Relaxed point defects in Mo2GaC (P63/mmc)

Each is one defect in a periodic cell, named by the atoms that it adds and removes. Nearby atoms may have rearranged, and its site needn't be the most stable one. Unless it was free, the lattice is the bulk crystal's, which may come from another functional.

O in place of one C atom (C23Ga24Mo48O), relaxed in r2SCAN:
96
Lattice="-9.1691 -5.2938 0 9.1691 -5.2938 0 0 0 13.0896" pbc="T T T"
C -1.542 -7.917 0
C 1.542 -7.917 0
C -6.085 -5.294 0
C -3.056 -5.294 0
C 0 -5.294 0
C 3.056 -5.294 0
C 6.085 -5.294 0
C -1.542 -2.671 0
C 1.542 -2.671 0
C -4.585 -2.647 0
C 4.585 -2.647 0
O 0 0 0
Mo -3.057 -7.061 1.167
Mo 3.057 -7.061 1.167
Mo 0 -7.041 1.177
Mo -7.576 -4.374 1.165
Mo -4.586 -4.409 1.167
Mo -1.526 -4.411 1.167
Mo 1.526 -4.411 1.167
Mo 4.586 -4.409 1.167
Mo 7.576 -4.374 1.165
Mo -3.071 -1.773 1.177
Mo 0 -1.84 1.165
Mo 3.071 -1.773 1.177
Ga 0 -8.842 3.268
Ga -4.586 -6.179 3.275
Ga -1.525 -6.175 3.275
Ga 1.525 -6.175 3.275
Ga 4.586 -6.179 3.275
Ga -6.14 -3.545 3.271
Ga -3.059 -3.527 3.275
Ga 0 -3.498 3.271
Ga 3.059 -3.527 3.275
Ga 6.14 -3.545 3.271
Ga -1.512 -0.873 3.268
Ga 1.512 -0.873 3.268
Mo -3.056 -7.059 5.376
Mo 0 -7.057 5.382
Mo 3.056 -7.059 5.376
Mo -7.642 -4.412 5.385
Mo -4.586 -4.411 5.376
Mo -1.528 -4.411 5.376
Mo 1.528 -4.411 5.376
Mo 4.586 -4.411 5.376
Mo 7.642 -4.412 5.385
Mo -3.058 -1.765 5.382
Mo 0 -1.763 5.385
Mo 3.058 -1.765 5.382
C -1.528 -7.942 6.545
C 1.528 -7.942 6.545
C -6.114 -5.294 6.545
C -3.056 -5.294 6.545
C 0 -5.294 6.545
C 3.056 -5.294 6.545
C 6.114 -5.294 6.545
C -4.585 -2.647 6.545
C -1.528 -2.646 6.545
C 1.528 -2.646 6.545
C 4.585 -2.647 6.545
C 0 0 6.545
Mo 0 -8.825 7.705
Mo -4.586 -6.176 7.714
Mo -1.528 -6.177 7.714
Mo 1.528 -6.177 7.714
Mo 4.586 -6.176 7.714
Mo -6.111 -3.528 7.707
Mo -3.056 -3.528 7.714
Mo 0 -3.531 7.707
Mo 3.056 -3.528 7.714
Mo 6.111 -3.528 7.707
Mo -1.527 -0.881 7.705
Mo 1.527 -0.881 7.705
Ga -3.059 -7.061 9.814
Ga 0 -7.089 9.818
Ga 3.059 -7.061 9.814
Ga -7.657 -4.421 9.822
Ga -4.586 -4.408 9.814
Ga -1.525 -4.412 9.814
Ga 1.525 -4.412 9.814
Ga 4.586 -4.408 9.814
Ga 7.657 -4.421 9.822
Ga -3.03 -1.749 9.818
Ga 0 -1.746 9.822
Ga 3.03 -1.749 9.818
Mo 0 -8.748 11.924
Mo -4.586 -6.178 11.922
Mo -1.526 -6.176 11.922
Mo 1.526 -6.176 11.922
Mo 4.586 -6.178 11.922
Mo -6.098 -3.521 11.913
Mo -3.057 -3.527 11.922
Mo 0 -3.546 11.913
Mo 3.057 -3.527 11.922
Mo 6.098 -3.521 11.913
Mo -1.593 -0.92 11.924
Mo 1.593 -0.92 11.924

One interstitial H atom (C14Ga14HMo28), relaxed in r2SCAN with the lattice free:
57
Lattice="6.1294 5.3082 0 1.5323 -7.9623 0 0 0 -13.0652" pbc="T T T"
C 1.536 -2.654 -13.052
C 4.599 -2.646 -13.052
C 3.061 0.003 -13.052
C 4.597 2.658 -13.041
Mo 1.534 -4.435 -11.923
Mo 4.591 -4.42 -11.899
Mo 3.065 -1.766 -11.896
Mo 6.142 -1.757 -11.923
Mo 1.519 0.895 -11.923
Mo 4.601 0.883 -11.899
Mo 6.133 3.548 -11.899
Ga 1.533 -6.189 -9.802
Ga 3.043 -3.549 -9.802
Ga 6.124 -3.521 -9.802
Ga 1.531 -0.855 -9.802
Ga 4.621 -0.893 -9.802
Ga 3.055 1.761 -9.802
Ga 6.145 1.771 -9.802
Mo 1.534 -4.435 -7.681
Mo 4.591 -4.42 -7.705
Mo 3.065 -1.766 -7.708
Mo 6.142 -1.757 -7.681
Mo 1.519 0.895 -7.681
Mo 4.601 0.883 -7.705
Mo 6.133 3.548 -7.705
C 1.536 -2.654 -6.553
C 4.599 -2.646 -6.553
C 3.061 0.003 -6.553
C 4.597 2.658 -6.563
C 1.531 -7.949 -6.515
C 3.057 -5.31 -6.515
C 6.139 0 -6.515
Mo 3.066 -3.532 -5.386
Mo 6.125 -3.541 -5.391
Mo 1.535 -0.883 -5.386
Mo 4.594 -0.882 -5.386
Mo 3.072 1.772 -5.391
Mo 6.127 1.78 -5.391
Mo 1.533 -6.189 -5.306
H 1.533 -6.189 -3.27
Ga 4.57 -4.479 -3.27
Ga 1.528 -4.171 -3.27
Ga 5.917 -1.894 -3.27
Ga 3.065 -1.766 -3.27
Ga 1.751 0.768 -3.27
Ga 4.662 0.895 -3.27
Ga 6.092 3.596 -3.27
Mo 1.533 -6.189 -1.233
Mo 3.066 -3.532 -1.153
Mo 1.535 -0.883 -1.153
Mo 4.594 -0.882 -1.153
Mo 6.125 -3.541 -1.148
Mo 3.072 1.772 -1.148
Mo 6.127 1.78 -1.148
C 1.531 -7.949 -0.024
C 3.057 -5.31 -0.024
C 6.139 0 -0.024

One interstitial F atom (C18FGa18Mo36), relaxed in r2SCAN with the lattice free:
73
Lattice="4.6071 7.9797 0 4.6071 -7.9797 0 0 0 -13.1031" pbc="T T T"
C 3.085 -5.339 -13.062
C 0.002 0.002 -13.062
C 1.525 2.641 -13.062
C 4.609 2.663 -13.079
C 3.086 5.3 -13.079
C 6.131 5.3 -13.079
Mo 4.609 -4.422 -11.911
Mo 3.077 -1.783 -11.942
Mo 6.141 -1.783 -11.942
Mo 1.558 0.862 -11.911
Mo 4.609 0.87 -11.942
Mo 7.659 0.862 -11.911
Mo 3.077 3.537 -11.925
Mo 6.14 3.537 -11.925
Mo 4.609 6.189 -11.925
Ga 4.609 -6.219 -9.826
Ga 3.064 -3.541 -9.826
Ga 6.154 -3.541 -9.826
Ga 1.548 -0.915 -9.826
Ga 4.609 -0.899 -9.826
Ga 7.67 -0.915 -9.826
Ga 3.093 1.76 -9.826
Ga 6.125 1.76 -9.826
Ga 4.609 4.421 -9.826
Mo 4.609 -4.422 -7.742
Mo 3.077 -1.783 -7.711
Mo 6.141 -1.783 -7.711
Mo 1.558 0.862 -7.742
Mo 4.609 0.87 -7.711
Mo 7.659 0.862 -7.742
Mo 3.077 3.537 -7.728
Mo 6.14 3.537 -7.728
Mo 4.609 6.189 -7.728
C 3.085 -5.339 -6.591
C 0.002 0.002 -6.591
C 1.525 2.641 -6.591
C 4.609 2.663 -6.574
C 3.086 5.3 -6.574
C 6.131 5.3 -6.574
C 4.609 -2.655 -6.548
C 3.088 -0.021 -6.548
C 6.129 -0.021 -6.548
Mo 4.609 -6.219 -5.5
Mo 3.067 -3.57 -5.43
Mo 6.15 -3.57 -5.43
Mo 1.524 -0.898 -5.43
Mo 7.693 -0.898 -5.43
Mo 3.066 1.772 -5.43
Mo 6.151 1.772 -5.43
Mo 4.609 4.421 -5.389
Mo 4.609 -0.899 -5.348
F 4.609 -6.219 -3.275
Ga 4.609 -3.978 -3.275
Ga 2.956 -1.853 -3.275
Ga 6.262 -1.853 -3.275
Ga 1.942 0.641 -3.275
Ga 7.276 0.641 -3.275
Ga 4.609 1.01 -3.275
Ga 3.007 3.496 -3.275
Ga 6.21 3.496 -3.275
Ga 4.609 6.27 -3.275
Mo 4.609 -0.899 -1.202
Mo 4.609 4.421 -1.161
Mo 3.067 -3.57 -1.119
Mo 6.15 -3.57 -1.119
Mo 1.524 -0.898 -1.119
Mo 7.693 -0.898 -1.119
Mo 3.066 1.772 -1.119
Mo 6.151 1.772 -1.119
Mo 4.609 -6.219 -1.05
C 4.609 -2.655 -0.002
C 3.088 -0.021 -0.002
C 6.129 -0.021 -0.001

One interstitial B atom (BC18Ga18Mo36), relaxed in r2SCAN with the lattice free:
73
Lattice="4.621 8.0037 0 4.621 -8.0037 0 0 0 -13.021" pbc="T T T"
C 6.163 -5.31 -12.989
C 1.542 -2.636 -13.015
C 4.626 -2.649 -12.989
C 7.699 -2.649 -12.989
C 0.011 0.016 -13.015
C 3.073 0.016 -13.015
C 6.163 0.034 -12.963
C 4.634 2.682 -12.963
C 7.691 2.682 -12.963
Mo 3.083 -1.758 -11.859
Mo 1.542 0.911 -11.859
Mo 4.622 6.246 -11.859
Mo 4.616 -4.429 -11.834
Mo 6.163 -1.75 -11.834
Mo 4.602 0.898 -11.832
Mo 7.724 0.898 -11.832
Mo 3.088 3.575 -11.834
Mo 6.163 3.602 -11.832
Ga 4.641 -6.216 -9.749
Ga 3.081 -3.514 -9.749
Ga 6.163 -3.536 -9.749
Ga 1.542 -0.868 -9.749
Ga 4.603 -0.879 -9.749
Ga 7.723 -0.879 -9.749
Ga 3.064 1.788 -9.749
Ga 6.163 1.8 -9.749
Ga 4.623 4.49 -9.749
Mo 4.616 -4.429 -7.663
Mo 6.163 -1.75 -7.663
Mo 4.602 0.898 -7.665
Mo 7.724 0.898 -7.665
Mo 3.088 3.575 -7.663
Mo 6.163 3.602 -7.665
Mo 3.083 -1.758 -7.639
Mo 1.542 0.911 -7.639
Mo 4.622 6.246 -7.639
C 6.163 -5.31 -6.508
C 1.542 -2.636 -6.482
C 4.626 -2.649 -6.508
C 7.699 -2.649 -6.508
C 0.011 0.016 -6.482
C 3.073 0.016 -6.482
C 6.163 0.034 -6.534
C 4.634 2.682 -6.534
C 7.691 2.682 -6.534
Mo 4.598 -6.185 -5.371
Mo 3.087 -3.568 -5.371
Mo 6.163 -3.536 -5.362
Mo 4.652 -0.857 -5.371
Mo 7.674 -0.857 -5.371
Mo 3.107 1.819 -5.371
Mo 6.163 1.8 -5.377
Mo 4.618 4.436 -5.371
Mo 1.542 -0.868 -5.312
Ga 4.604 -4.436 -3.238
Ga 3.343 -1.908 -3.238
Ga 6.163 -1.736 -3.238
B 1.542 -0.868 -3.238
Ga 4.638 0.919 -3.238
Ga 7.688 0.919 -3.238
Ga 1.542 1.212 -3.238
Ga 3.101 3.567 -3.238
Ga 6.163 3.56 -3.238
Ga 4.361 6.095 -3.238
Mo 1.542 -0.868 -1.164
Mo 4.598 -6.185 -1.106
Mo 3.087 -3.568 -1.106
Mo 6.163 -3.536 -1.115
Mo 4.652 -0.857 -1.106
Mo 7.674 -0.857 -1.106
Mo 3.107 1.819 -1.106
Mo 6.163 1.8 -1.099
Mo 4.618 4.436 -1.106

One interstitial N atom (C18Ga18Mo36N), relaxed in r2SCAN with the lattice free:
73
Lattice="4.6096 7.984 0 4.6096 -7.984 0 0 0 -13.0251" pbc="T T T"
C 3.074 -5.312 -13.022
C 1.544 -2.662 -13.022
C 0.038 0.024 -12.993
C 3.05 0.024 -12.993
C 1.544 2.633 -12.993
C 4.623 2.672 -13.022
Mo 4.617 -4.405 -11.883
Mo 3.102 -1.78 -11.883
Mo 6.153 -1.768 -11.875
Mo 4.638 0.881 -11.883
Mo 7.669 0.881 -11.883
Mo 3.08 3.579 -11.883
Mo 6.153 3.555 -11.865
Mo 4.596 6.204 -11.883
Mo 1.544 0.894 -11.816
Ga 4.404 -6.08 -9.764
Ga 6.153 -3.56 -9.764
Ga 3.106 -3.527 -9.764
Ga 1.544 -1.127 -9.764
Ga 4.601 -0.871 -9.764
Ga 7.706 -0.871 -9.764
N 1.544 0.894 -9.764
Ga 6.153 1.751 -9.764
Ga 3.294 1.904 -9.764
Ga 4.591 4.457 -9.764
Mo 6.153 -1.768 -7.653
Mo 1.544 0.894 -7.712
Mo 6.153 3.555 -7.662
Mo 4.617 -4.405 -7.645
Mo 3.102 -1.78 -7.645
Mo 4.638 0.881 -7.645
Mo 7.669 0.881 -7.645
Mo 3.08 3.579 -7.645
Mo 4.596 6.204 -7.645
C 3.074 -5.312 -6.506
C 1.544 -2.662 -6.506
C 4.634 -2.645 -6.472
C 7.672 -2.645 -6.472
C 0.038 0.024 -6.535
C 3.05 0.024 -6.535
C 6.153 -0.014 -6.472
C 1.544 2.633 -6.535
C 4.623 2.672 -6.506
Mo 4.613 -6.201 -5.365
Mo 1.544 -0.885 -5.365
Mo 3.084 1.783 -5.365
Mo 6.153 -3.573 -5.347
Mo 3.09 -3.536 -5.339
Mo 4.59 -0.865 -5.347
Mo 7.717 -0.865 -5.347
Mo 6.153 1.769 -5.339
Mo 4.607 4.448 -5.339
Ga 4.62 -4.451 -3.251
Ga 3.063 -1.755 -3.251
Ga 6.153 -1.768 -3.251
Ga 1.544 0.894 -3.251
Ga 4.597 0.902 -3.251
Ga 7.71 0.902 -3.251
Ga 3.078 3.533 -3.251
Ga 6.153 3.555 -3.251
Ga 4.634 6.23 -3.251
Mo 6.153 -3.573 -1.156
Mo 3.09 -3.536 -1.164
Mo 4.59 -0.865 -1.156
Mo 7.717 -0.865 -1.156
Mo 6.153 1.769 -1.164
Mo 4.607 4.448 -1.164
Mo 4.613 -6.201 -1.137
Mo 1.544 -0.885 -1.137
Mo 3.084 1.783 -1.137
C 4.634 -2.645 -0.031
C 7.672 -2.645 -0.031
C 6.153 -0.014 -0.031

One interstitial Fe atom (C18FeGa18Mo36, net moment 2.1 μB), relaxed in r2SCAN with the lattice free:
73
Lattice="4.6305 7.973 0 4.5891 -7.9491 0 0 0 -13.1275" pbc="T T T"
C 4.572 -7.867 -13.124
C 1.513 -2.568 -13.124
C 7.706 -2.524 -13.111
C 6.137 0.11 -13.1
C 4.613 2.748 -13.1
Mo 4.609 -4.313 -12.127
Mo 3.06 -1.641 -12.09
Mo 1.558 0.959 -12.091
Mo 6.092 -1.703 -12.022
Mo 4.554 0.955 -11.985
Mo 3.021 3.616 -12.023
Mo 7.686 1.017 -11.914
Mo 6.173 3.636 -11.914
Mo 4.633 6.299 -11.896
Ga 4.771 -7.305 -9.853
Ga 3.5 -4.944 -9.853
Ga 5.905 -3.564 -9.853
Ga 2.085 -2.668 -9.853
Ga 4.655 -0.966 -9.853
Ga 7.456 -0.981 -9.853
Fe 2.362 -0.308 -9.853
Ga 5.89 1.725 -9.853
Ga 2.941 2.004 -9.853
Ga 4.323 4.434 -9.853
Mo 7.686 1.017 -7.792
Mo 6.173 3.636 -7.792
Mo 4.633 6.299 -7.81
Mo 6.092 -1.703 -7.684
Mo 4.554 0.955 -7.721
Mo 3.021 3.616 -7.683
Mo 4.609 -4.313 -7.579
Mo 3.06 -1.641 -7.616
Mo 1.558 0.959 -7.615
C 4.572 -7.867 -6.582
C 1.513 -2.568 -6.582
C 7.706 -2.524 -6.595
C 6.137 0.11 -6.606
C 4.613 2.748 -6.606
C 3.042 -5.217 -6.546
C 6.094 -5.219 -6.462
C 4.567 -2.573 -6.462
C 3.053 0.088 -6.454
Mo 6.179 -3.405 -5.356
Mo 1.484 -0.817 -5.361
Mo 4.63 -0.775 -5.363
Mo 7.676 -0.763 -5.446
Mo 3.094 1.885 -5.363
Mo 6.137 1.869 -5.434
Mo 4.627 4.518 -5.446
Mo 4.539 -6.124 -5.346
Mo 3.005 -3.467 -5.346
Ga 4.596 -4.321 -3.289
Ga 3.058 -1.667 -3.289
Ga 6.194 -1.627 -3.289
Ga 1.535 0.971 -3.289
Ga 4.651 1.011 -3.289
Ga 7.618 0.952 -3.289
Ga 6.084 3.61 -3.289
Ga 3.137 3.667 -3.289
Ga 4.567 6.262 -3.289
Mo 4.539 -6.124 -1.232
Mo 3.005 -3.467 -1.232
Mo 6.179 -3.405 -1.223
Mo 1.484 -0.817 -1.217
Mo 4.63 -0.775 -1.216
Mo 3.094 1.885 -1.216
Mo 7.676 -0.763 -1.132
Mo 6.137 1.869 -1.144
Mo 4.627 4.518 -1.132
C 6.094 -5.219 -0.117
C 4.567 -2.573 -0.116
C 3.053 0.088 -0.125
C 3.042 -5.217 -0.032
